Relaxed structures from a DFT study of these cases:
- Al on In's site with added H near the interface of amorphous HfO2 on amorphous In3GaZn2O8
- Al on In's site near the interface of amorphous HfO2 on amorphous In3GaZn2O8

They can include metastable forms and reference structures, such as a clean host or a free molecule. Learned potentials proposed many of the starting structures, and made any amorphous part.

A periodic cell (AlGa10Hf40In29O160Zn20), relaxed in r2SCAN:
260
Lattice="11 0 0 0 11 0 0 0 26.6804" pbc="T T T"
O 4.359 5.745 0.324
In 1.736 9.248 0.271
O 5.091 0.001 0.515
O 3.49 8.261 0.73
Ga 0.838 4.08 0.752
O 10.522 5.4 0.923
In 9.633 1.823 0.961
Zn 5.122 1.868 1.082
O 0.414 7.784 1.132
O 7.017 5.291 1.439
Zn 6.918 7.385 1.426
O 7.432 9.666 1.492
O 8.863 7.343 1.576
In 9.637 9.383 1.814
O 0.606 2.6 1.921
O 0.729 10.2 1.927
In 1.907 0.941 1.982
O 1.956 5.049 1.984
In 4.888 9.502 1.966
In 3.681 6.502 2.114
In 8.902 5.272 2.349
Zn 7.255 0.397 2.353
O 3.6 2.147 2.401
Ga 0.75 6.455 2.413
O 9.267 0.397 2.503
O 6.447 2.256 2.538
Zn 5.958 4.105 2.489
O 9.163 3.2 2.755
O 5.407 7.602 2.771
O 3.157 10.405 2.949
Zn 3.044 3.787 3.264
O 2.14 7.331 3.3
O 4.615 5.013 3.476
O 5.808 10.685 3.574
O 10.528 5.921 3.679
In 1.579 9.24 3.744
Zn 4.282 0.865 3.821
O 10.299 9.069 3.913
Zn 7.8 2.437 3.983
In 0.01 3.362 3.982
O 7.911 5.614 4.244
O 0.706 1.255 4.285
In 9.984 0.091 4.565
In 5.803 6.572 4.673
In 9.287 7.361 4.728
O 1.886 3.889 4.776
O 8.045 0.678 4.947
O 7.325 8.083 4.887
In 6.672 9.924 5.353
O 3.54 1.338 5.479
O 9.798 3.621 5.635
O 7.082 3.088 5.684
O 3.879 6.886 5.71
O 1.894 9.222 5.806
Ga 8.107 4.649 5.863
In 1.58 1.208 6.236
In 2.651 5.218 6.184
O 6.348 5.501 6.375
O 4.781 9.68 6.37
O 10.738 0.009 6.576
O 9.949 7.953 6.603
Ga 3.402 8.425 6.588
Ga 4.307 0.406 6.888
Zn 5.527 3.575 6.87
In 7.682 1.42 6.962
Zn 0.397 9.151 7.058
O 7.548 10.34 7.208
O 5.619 1.56 7.401
O 8.869 5.334 7.433
O 1.009 5.504 7.373
O 3.846 4.203 7.493
In 10.579 3.953 7.667
O 2.769 0.317 7.863
O 0.887 2.271 7.926
Ga 9.209 7.057 7.99
O 9.129 2.285 8.103
Zn 6.415 6.057 8.184
O 2.886 8.063 8.358
In 10.371 0.519 8.617
O 6.373 4.059 8.797
O 7.59 7.542 8.777
Zn 1.465 6.64 8.879
O 0.62 9.679 8.977
In 7.129 9.682 9.11
O 10.513 6.998 9.321
Zn 5.477 1.338 9.419
Zn 2.127 2.009 9.386
In 2.774 9.915 9.483
O 5.069 10.407 9.527
In 4.351 4.453 9.554
O 7.345 1.146 9.714
In 8.041 3.324 9.765
O 10.034 4.227 9.793
O 5.273 6.43 9.79
O 9.16 9.982 9.786
O 4.023 2.438 9.881
O 2.632 5.606 10.138
Ga 10.647 8.725 10.386
O 10.488 1.15 10.561
O 2.321 0.508 10.734
Ga 9.785 5.877 10.798
In 3.632 7.276 10.898
In 6.965 7.061 11.032
O 1.649 2.985 11.148
O 1.342 7.804 11.107
O 7.967 5.256 11.174
O 6.714 9.11 11.175
In 8.58 0.539 11.29
O 9.185 7.633 11.332
O 3.614 9.216 11.417
Ga 5.209 10.146 11.53
In 10.618 2.983 11.633
O 8.497 2.672 11.777
Zn 0.831 0.266 11.924
In 3.556 1.936 11.93
O 4.022 4.101 12.05
In 1.989 4.814 12.039
O 5.453 0.915 12.219
O 10.808 5.152 12.179
O 10.969 9.54 12.237
O 5.204 6.817 12.491
Zn 8.038 4.201 12.908
Al 1.144 8.102 12.895
O 10.772 1.425 13.148
In 9.125 8.758 13.108
O 8.12 10.682 13.094
Ga 4.952 5.13 13.218
O 2.119 6.478 13.334
O 2.563 0.982 13.529
O 5.179 9.857 13.62
O 6.362 4.135 13.784
O 10.713 7.471 13.832
O 1.182 3.823 13.907
O 7.656 7.642 14.002
Zn 5.798 8.041 13.967
Hf 6.301 0.43 14.218
Zn 3.279 10.298 14.223
Hf 0.032 5.543 14.347
O 2.162 8.721 14.318
O 9.197 4.585 14.4
Zn 9.698 0.658 14.653
Hf 1.116 1.967 14.686
O 4.247 5.329 14.936
O 5.149 1.944 15.086
Hf 3.003 7.003 15.25
O 7.994 0.481 15.42
O 0.394 10.905 15.383
Zn 8.255 6.71 15.537
O 4.781 7.991 15.637
O 10.366 2.397 15.664
Hf 5.742 3.932 15.756
O 1.49 5.777 15.872
O 5.751 10.753 16.14
O 2.404 2.331 16.22
O 9.993 5.982 16.208
O 3.036 10.673 16.214
O 7.424 2.862 16.387
Hf 9.23 3.874 16.396
O 6.867 5.497 16.36
Hf 1.28 9.764 16.722
Hf 4.245 1.186 16.809
O 7.587 7.976 17.018
O 2.3 7.871 17.093
Hf 5.736 8.936 17.153
Hf 7.742 0.979 17.332
O 4.555 3.443 17.32
O 10.699 8.315 17.39
O 0.097 4.125 17.578
Hf 0.592 6.446 17.605
O 9.43 10.735 17.686
Hf 1.995 3.354 17.875
O 8.609 4.711 18.179
O 5.875 1.302 18.283
O 9.19 2.13 18.26
Hf 7.048 6.041 18.324
Hf 8.969 8.85 18.346
O 5.248 7.419 18.421
O 4.438 9.937 18.507
O 7.16 10.064 18.5
O 1.237 10.708 18.493
O 3.311 1.898 18.663
O 2.152 5.207 18.715
O 0.855 2.186 19.123
Hf 10.434 0.616 19.245
O 5.948 4.822 19.305
Hf 5.184 3.02 19.413
Hf 10.028 3.729 19.414
O 10.667 5.925 19.488
O 8.297 7.222 19.486
Hf 3.644 8.207 19.469
O 1.528 7.781 19.747
O 9.978 9.51 20.009
Hf 5.866 10.749 20.011
Hf 2.453 0.727 20.105
O 6.787 2.428 20.467
Hf 1.518 5.819 20.62
O 4.475 1.069 20.722
O 9.772 2 20.712
O 8.671 4.55 20.704
O 3.634 6.584 20.671
O 2.691 9.781 20.781
O 5.039 9.056 20.899
O 0.585 0.235 21.017
O 0.443 4.042 21.043
O 4.279 3.711 21.139
Hf 9.284 6.384 21.124
Hf 0.681 9.113 21.194
O 7.277 10.654 21.385
O 2.265 1.971 21.732
Hf 7.481 3.469 21.95
O 0.097 7.023 21.865
Hf 0.272 2.194 22.088
O 8.016 7.639 22.088
Hf 4.398 5.505 22.229
O 6.417 5.2 22.382
O 2.248 5.65 22.527
Hf 4.134 2.17 22.648
Hf 3.883 9.164 22.625
Hf 8.194 9.549 22.669
O 1.952 8.586 22.838
O 10.212 9.418 22.804
O 4.189 0.06 23.124
O 8.885 5.405 23.073
O 6.186 2.366 23.234
O 8.899 2.636 23.26
O 4.799 7.391 23.273
O 4.029 4.065 23.63
O 0.587 0.697 23.731
O 0.429 3.277 23.828
Hf 7.277 6.594 23.797
Hf 1.352 6.873 23.822
O 7.282 8.66 24.275
O 8.617 10.942 24.252
Hf 9.716 4.235 24.545
O 3.209 1.855 24.568
Hf 7.524 1.723 24.67
Hf 10.506 10.26 24.698
O 6.137 0.205 24.923
O 10.943 5.92 24.917
O 3.754 9.219 24.866
O 5.769 5.806 24.994
O 2.813 6.319 25.048
O 0.585 8.514 25.25
Hf 4.133 0.143 25.271
Hf 1.167 1.909 25.27
O 8.038 3.526 25.48
O 8.42 6.259 25.492
Hf 3.865 4.314 25.603
Hf 4.5 7.389 25.591
Hf 7.285 9.914 26.096
O 10.857 0.57 26.216
O 10.594 3.131 26.209
O 9.29 9.162 26.227
O 5.303 3.143 26.346
O 2.171 3.521 26.286
Zn 6.761 4.699 26.311
Hf 10.039 7.126 26.359
O 2.398 0.312 26.52
O 7.939 0.977 26.635
O 6.052 8.297 26.573

A periodic cell (AlGa10Hf40In29O160Zn20, charge +1, net moment 1 μB), relaxed in r2SCAN:
260
Lattice="11 0 0 0 11 0 0 0 26.6804" pbc="T T T"
O 4.349 5.724 0.334
In 1.728 9.229 0.258
O 5.081 10.987 0.505
Ga 0.838 4.066 0.74
O 3.478 8.244 0.733
O 10.514 5.382 0.92
In 9.631 1.814 0.952
Zn 5.104 1.856 1.064
O 0.404 7.773 1.132
O 7.003 5.279 1.44
Zn 6.909 7.37 1.424
O 7.42 9.646 1.487
O 8.855 7.327 1.592
In 9.62 9.374 1.799
In 1.901 0.933 1.95
O 0.594 2.59 1.913
O 0.71 10.198 1.903
O 1.946 5.035 1.979
In 4.88 9.489 1.956
In 3.667 6.493 2.118
Zn 7.234 0.403 2.297
In 8.886 5.25 2.343
O 3.587 2.139 2.384
Ga 0.734 6.437 2.405
O 9.244 0.39 2.49
O 6.424 2.255 2.528
Zn 5.924 4.101 2.475
O 9.146 3.184 2.762
O 5.398 7.592 2.772
O 3.144 10.4 2.927
Zn 3.027 3.772 3.247
O 2.117 7.314 3.308
O 4.596 5.004 3.489
O 5.797 10.688 3.552
O 10.516 5.896 3.674
In 1.555 9.235 3.695
Zn 4.265 0.859 3.804
O 10.28 9.07 3.903
Zn 7.759 2.428 3.977
In 10.993 3.362 3.972
O 7.896 5.609 4.249
O 0.684 1.258 4.272
In 9.958 0.1 4.533
In 5.796 6.568 4.668
In 9.266 7.358 4.688
O 1.876 3.875 4.769
O 7.312 8.08 4.905
O 8.024 0.681 4.952
In 6.656 9.93 5.324
O 3.527 1.351 5.465
O 9.785 3.621 5.636
O 7.056 3.09 5.693
O 3.862 6.906 5.684
O 1.874 9.292 5.756
Ga 8.091 4.64 5.861
In 2.655 5.224 6.133
In 1.563 1.179 6.205
O 6.332 5.511 6.391
O 4.767 9.701 6.361
Ga 3.371 8.462 6.524
O 10.694 0.021 6.556
O 9.945 7.91 6.581
Ga 4.293 0.427 6.874
Zn 5.508 3.603 6.91
In 7.663 1.422 6.958
Zn 0.361 9.162 6.985
O 7.501 10.344 7.204
O 1.008 5.482 7.339
O 5.594 1.585 7.411
O 3.825 4.277 7.531
O 8.838 5.286 7.464
In 10.579 3.94 7.645
O 2.756 0.334 7.862
O 0.87 2.251 7.921
Ga 9.19 7.013 7.953
O 9.109 2.293 8.116
Zn 6.388 6.07 8.201
O 2.819 8.101 8.275
In 10.384 0.557 8.596
O 6.337 4.092 8.835
Zn 1.522 6.648 8.763
O 7.599 7.539 8.786
O 0.571 9.682 8.912
In 7.053 9.697 9.089
Zn 2.163 1.997 9.34
O 10.52 6.975 9.3
Zn 5.448 1.368 9.414
In 2.746 9.891 9.463
O 5.001 10.435 9.546
In 4.294 4.531 9.587
O 7.313 1.144 9.699
In 8.031 3.358 9.743
O 10.058 4.232 9.797
O 5.264 6.456 9.848
O 9.108 9.993 9.76
O 4.016 2.498 9.88
O 2.557 5.815 10.24
Ga 10.473 8.716 10.18
O 10.491 1.093 10.579
O 2.338 0.519 10.706
Ga 9.814 5.882 10.812
In 7.017 7.085 11.019
O 1.676 3.032 11.144
O 6.649 9.117 11.141
O 8.013 5.28 11.187
In 3.765 7.232 11.189
In 8.538 0.557 11.27
O 9.195 7.687 11.337
O 0.969 8.186 11.28
O 3.539 9.205 11.439
Ga 5.153 10.161 11.527
In 10.633 2.978 11.565
O 8.505 2.683 11.742
In 3.565 1.971 11.914
Zn 0.896 0.322 11.951
O 4.032 4.186 12.025
In 1.984 4.852 12.101
O 5.442 0.92 12.22
O 10.824 5.176 12.212
O 5.388 6.8 12.569
O 0.144 9.669 12.644
Zn 8.038 4.182 12.903
O 10.817 1.508 13.149
O 2.429 6.725 13.137
Al 1.194 8.167 13.104
In 9.198 8.764 13.146
O 8.144 10.653 13.06
Ga 4.998 5.118 13.255
O 2.576 0.992 13.51
O 5.171 9.858 13.619
O 6.365 4.061 13.784
O 1.262 3.911 13.948
O 10.766 7.408 13.882
Zn 5.896 8.087 14.01
O 7.741 7.677 14.055
Hf 6.324 0.431 14.222
Zn 3.307 10.331 14.264
O 9.136 4.581 14.435
Hf 10.955 5.489 14.413
O 2.132 8.747 14.575
Zn 9.749 0.725 14.65
Hf 1.167 2.012 14.703
O 4.264 5.319 14.955
O 5.159 1.916 15.09
Hf 3.094 7.018 15.339
O 8.041 0.506 15.38
O 0.448 10.976 15.404
O 10.422 2.467 15.64
Zn 8.261 6.681 15.575
O 4.856 7.997 15.65
Hf 5.767 3.898 15.776
O 1.479 5.885 15.837
O 5.829 10.746 16.15
O 2.445 2.348 16.234
O 3.088 10.685 16.226
O 9.979 5.932 16.266
O 7.423 2.823 16.399
O 6.885 5.461 16.382
Hf 9.212 3.85 16.459
Hf 1.325 9.747 16.682
Hf 4.294 1.173 16.846
O 7.617 7.946 17.032
O 2.463 7.848 17.235
Hf 5.785 8.935 17.199
Hf 7.761 0.929 17.322
O 4.602 3.415 17.34
O 10.771 8.292 17.359
O 0.126 4.114 17.6
Hf 0.629 6.419 17.657
O 9.451 10.696 17.658
Hf 2.013 3.323 17.912
O 9.226 2.103 18.217
O 8.598 4.666 18.226
O 5.914 1.274 18.3
Hf 9.016 8.812 18.332
Hf 7.045 6.028 18.354
O 5.275 7.395 18.421
O 4.462 9.923 18.503
O 7.197 10.03 18.512
O 1.272 10.678 18.465
O 3.342 1.868 18.671
O 2.175 5.191 18.717
O 0.881 2.141 19.123
Hf 10.465 0.574 19.225
O 5.949 4.817 19.344
Hf 5.215 2.997 19.437
Hf 10.04 3.693 19.437
Hf 3.59 8.164 19.387
O 10.665 5.882 19.501
O 8.319 7.199 19.489
O 1.48 7.727 19.725
O 10.001 9.488 19.985
Hf 5.885 10.709 20.035
Hf 2.481 0.679 20.1
O 6.813 2.429 20.485
Hf 1.516 5.786 20.642
O 4.5 1.042 20.726
O 9.801 1.95 20.691
O 8.703 4.51 20.737
O 3.611 6.589 20.662
O 2.696 9.715 20.738
O 5.057 9.039 20.89
O 0.61 0.189 21.001
O 0.473 3.996 21.035
O 4.268 3.686 21.134
Hf 9.28 6.357 21.142
Hf 0.684 9.076 21.194
O 7.309 10.652 21.389
O 2.279 1.925 21.723
O 0.094 6.986 21.875
Hf 7.478 3.467 21.982
Hf 0.291 2.144 22.083
O 8.013 7.618 22.094
Hf 4.393 5.488 22.213
O 6.408 5.19 22.384
O 2.251 5.631 22.535
Hf 3.895 9.123 22.595
Hf 4.139 2.145 22.65
Hf 8.192 9.529 22.676
O 1.954 8.558 22.823
O 10.209 9.398 22.795
O 4.187 0.022 23.111
O 8.863 5.379 23.087
O 6.183 2.348 23.244
O 8.897 2.608 23.264
O 4.802 7.36 23.269
O 4.031 4.049 23.622
O 0.591 0.668 23.721
O 0.434 3.247 23.813
Hf 7.258 6.581 23.805
Hf 1.351 6.857 23.832
O 7.268 8.643 24.277
O 8.614 10.919 24.259
Hf 9.723 4.202 24.538
O 3.211 1.827 24.556
Hf 7.519 1.702 24.678
Hf 10.504 10.241 24.694
O 6.133 0.182 24.917
O 10.932 5.899 24.912
O 3.745 9.185 24.859
O 5.757 5.783 25.002
O 2.805 6.297 25.056
O 0.58 8.492 25.242
Hf 4.128 0.109 25.255
Hf 1.172 1.888 25.261
O 8.047 3.505 25.485
O 8.4 6.258 25.504
Hf 3.87 4.299 25.597
Hf 4.49 7.369 25.597
Hf 7.276 9.89 26.089
O 10.849 0.558 26.204
O 10.601 3.115 26.199
O 9.286 9.143 26.226
O 5.311 3.127 26.333
O 2.176 3.494 26.282
Zn 6.768 4.681 26.309
Hf 10.028 7.103 26.358
O 2.39 0.29 26.503
O 7.926 0.959 26.646
O 6.04 8.28 26.574

A periodic cell (AlGa10Hf40In29O160Zn20, charge +2), relaxed in r2SCAN:
260
Lattice="11 0 0 0 11 0 0 0 26.6804" pbc="T T T"
O 4.357 5.746 0.333
In 1.727 9.246 0.273
O 5.082 0.016 0.532
O 3.481 8.26 0.734
Ga 0.837 4.084 0.757
O 10.515 5.401 0.931
In 9.64 1.825 0.966
Zn 5.081 1.886 1.086
O 0.398 7.792 1.148
O 7.016 5.308 1.441
Zn 6.919 7.401 1.442
O 7.431 9.641 1.494
O 8.857 7.342 1.596
In 9.642 9.382 1.811
O 0.595 2.604 1.928
O 0.719 10.212 1.926
In 1.903 0.948 1.975
O 1.949 5.054 1.992
In 4.862 9.503 1.965
In 3.671 6.506 2.12
Zn 7.226 0.424 2.237
O 3.587 2.157 2.414
In 8.895 5.263 2.36
Ga 0.74 6.457 2.424
O 9.232 0.394 2.497
O 6.434 2.268 2.537
Zn 5.941 4.117 2.463
O 9.151 3.195 2.782
O 5.402 7.609 2.776
O 3.148 10.414 2.952
Zn 3.034 3.797 3.272
O 2.128 7.336 3.312
O 4.615 5.014 3.483
O 5.816 10.708 3.535
O 10.513 5.921 3.688
In 1.561 9.25 3.729
Zn 4.274 0.868 3.822
O 10.282 9.078 3.914
Zn 7.764 2.417 3.986
In 0.007 3.359 3.987
O 0.689 1.256 4.288
O 7.897 5.608 4.269
In 9.963 0.098 4.556
In 5.798 6.564 4.67
In 9.272 7.371 4.719
O 1.877 3.907 4.785
O 7.307 8.073 4.924
O 8.031 0.689 4.969
In 6.661 9.935 5.32
O 3.53 1.348 5.483
O 7.095 3.087 5.725
O 9.811 3.623 5.659
O 3.877 6.896 5.693
O 1.887 9.289 5.787
Ga 8.137 4.64 5.871
In 1.569 1.16 6.229
In 2.657 5.234 6.177
O 4.772 9.704 6.345
O 6.321 5.479 6.401
Ga 3.388 8.449 6.542
O 10.711 0.004 6.576
O 9.956 7.927 6.6
Ga 4.304 0.421 6.884
Zn 5.549 3.591 6.873
In 7.695 1.402 6.99
Zn 0.388 9.145 7.043
O 7.507 10.333 7.204
O 5.612 1.589 7.405
O 1.048 5.484 7.421
O 3.872 4.217 7.495
O 8.858 5.312 7.458
In 10.602 3.944 7.679
O 2.784 0.326 7.897
O 0.893 2.245 7.933
Ga 9.206 7.042 7.986
O 9.142 2.278 8.131
Zn 6.386 6.072 8.21
O 2.852 8.068 8.288
In 10.399 0.522 8.623
O 6.359 4.071 8.814
O 7.586 7.533 8.784
Zn 1.495 6.661 8.913
O 0.617 9.687 8.962
In 7.125 9.669 9.104
O 10.507 6.99 9.316
Zn 5.474 1.333 9.416
Zn 2.17 1.945 9.355
In 2.78 9.843 9.479
O 5.075 10.408 9.545
In 4.342 4.471 9.575
O 7.341 1.148 9.7
In 8.04 3.346 9.756
O 10.052 4.222 9.798
O 5.261 6.44 9.844
O 9.159 9.989 9.78
O 4.03 2.44 9.882
O 2.628 5.613 10.185
Ga 10.637 8.736 10.359
O 10.52 1.109 10.598
O 2.348 0.471 10.722
Ga 9.808 5.885 10.799
In 6.988 7.068 11.037
O 1.31 7.847 11.049
In 3.645 7.201 11.118
O 1.668 2.936 11.162
O 7.998 5.259 11.184
O 6.742 9.132 11.189
In 8.566 0.527 11.277
O 9.206 7.647 11.339
O 3.624 9.192 11.423
Ga 5.215 10.135 11.541
In 10.619 2.985 11.588
O 8.505 2.66 11.754
In 3.588 1.931 11.928
Zn 0.881 0.301 11.956
O 4.048 4.089 12.062
In 2.004 4.767 12.075
O 5.462 0.908 12.231
O 10.833 5.14 12.178
O 0.021 9.562 12.264
O 5.325 6.794 12.544
Zn 8.015 4.169 12.895
Al 1.189 8.113 12.858
O 2.397 6.582 13.136
In 9.191 8.754 13.122
O 8.191 10.701 13.122
O 10.76 1.433 13.15
Ga 4.98 5.11 13.245
O 2.509 0.934 13.471
O 5.19 9.853 13.626
O 6.363 4.078 13.809
O 10.79 7.402 13.773
O 1.188 3.814 13.919
O 7.718 7.684 14.043
Zn 5.856 8.053 14.001
Hf 6.291 0.438 14.245
Zn 3.29 10.279 14.226
Hf 10.967 5.485 14.346
O 2.143 8.723 14.325
O 9.168 4.521 14.403
Zn 9.654 0.634 14.597
Hf 1.128 1.928 14.704
O 4.252 5.317 14.95
O 5.118 1.928 15.098
Hf 3.028 7.021 15.225
O 7.983 0.465 15.442
O 0.378 10.927 15.382
O 10.323 2.381 15.603
Zn 8.244 6.726 15.577
O 4.796 7.99 15.642
Hf 5.721 3.92 15.782
O 1.466 5.827 15.778
O 5.741 10.743 16.147
O 2.388 2.311 16.22
O 9.962 5.954 16.203
O 3.023 10.668 16.194
O 7.394 2.84 16.411
Hf 9.185 3.862 16.43
O 6.883 5.47 16.371
Hf 1.27 9.75 16.725
Hf 4.242 1.155 16.835
O 7.581 7.965 17.041
O 2.295 7.868 17.067
Hf 5.737 8.934 17.174
O 4.515 3.432 17.334
Hf 7.742 0.964 17.355
O 10.696 8.302 17.376
O 0.116 4.103 17.529
Hf 0.608 6.436 17.573
O 9.431 10.731 17.702
Hf 2.026 3.346 17.882
O 9.223 2.147 18.208
O 8.617 4.713 18.198
O 5.876 1.288 18.294
Hf 7.033 6.055 18.337
O 5.255 7.41 18.433
Hf 8.977 8.843 18.362
O 4.435 9.935 18.506
O 7.162 10.056 18.506
O 1.244 10.701 18.486
O 3.314 1.868 18.668
O 2.146 5.22 18.679
O 0.867 2.189 19.118
Hf 10.452 0.612 19.246
O 5.961 4.797 19.294
Hf 5.185 2.999 19.432
Hf 10.066 3.731 19.415
O 10.678 5.917 19.463
O 8.299 7.213 19.494
Hf 3.651 8.207 19.494
O 1.543 7.786 19.749
O 9.991 9.503 20.009
Hf 5.872 10.741 20.03
Hf 2.462 0.719 20.126
O 6.8 2.42 20.469
Hf 1.528 5.823 20.613
O 4.485 1.067 20.733
O 9.785 2.002 20.692
O 8.693 4.533 20.703
O 3.64 6.559 20.658
O 2.697 9.777 20.795
O 5.042 9.051 20.909
O 0.588 0.231 21.017
O 0.462 4.04 21.034
O 4.283 3.704 21.143
Hf 9.289 6.373 21.128
Hf 0.686 9.107 21.205
O 7.292 10.652 21.386
O 2.269 1.967 21.743
O 0.103 7.016 21.851
Hf 7.493 3.468 21.957
Hf 0.275 2.188 22.095
O 8.028 7.631 22.094
Hf 4.399 5.503 22.239
O 6.42 5.195 22.379
O 2.25 5.65 22.522
Hf 3.883 9.164 22.646
Hf 4.138 2.17 22.665
Hf 8.199 9.542 22.674
O 1.953 8.58 22.846
O 10.214 9.416 22.808
O 4.192 0.062 23.136
O 8.883 5.389 23.07
O 6.194 2.363 23.241
O 8.903 2.624 23.265
O 4.795 7.386 23.275
O 4.032 4.063 23.637
O 0.585 0.696 23.732
O 0.433 3.277 23.828
Hf 7.277 6.584 23.796
Hf 1.356 6.863 23.827
O 7.277 8.65 24.275
O 8.611 10.93 24.271
O 3.213 1.857 24.581
Hf 9.718 4.228 24.551
Hf 7.52 1.719 24.679
Hf 10.51 10.256 24.703
O 6.137 0.2 24.933
O 10.944 5.913 24.92
O 3.757 9.216 24.873
O 5.769 5.806 24.997
O 2.815 6.312 25.052
Hf 4.132 0.142 25.282
Hf 1.169 1.91 25.273
O 0.584 8.506 25.255
O 8.043 3.512 25.494
O 8.421 6.249 25.492
Hf 3.862 4.313 25.611
Hf 4.499 7.384 25.597
Hf 7.29 9.894 26.076
O 10.852 0.571 26.218
O 10.598 3.132 26.213
O 9.291 9.152 26.231
O 2.172 3.515 26.299
Zn 6.771 4.704 26.31
O 5.309 3.152 26.357
Hf 10.04 7.116 26.361
O 2.392 0.309 26.524
O 6.051 8.299 26.579
O 7.924 0.961 26.674
